Relaxed crystal structures

PbZrO3 (Pbam), relaxed in BEEF-vdW:
{"group": "Pbam", "cell": {"a": 5.975, "b": 11.922, "c": 8.315}, "sites": [["Pb", "4g", 0.2057, 0.1302, 0], ["Pb", "4h", 0.199, 0.1247, 0.5], ["Zr", "8i", 0.2399, 0.3763, 0.2504], ["O", "4e", 0, 0, 0.2929], ["O", "4f", 0, 0.5, 0.2703], ["O", "4g", 0.2069, 0.9026, 0], ["O", "4h", 0.2286, 0.8452, 0.5], ["O", "8i", 0.028, 0.2407, 0.2209]]}
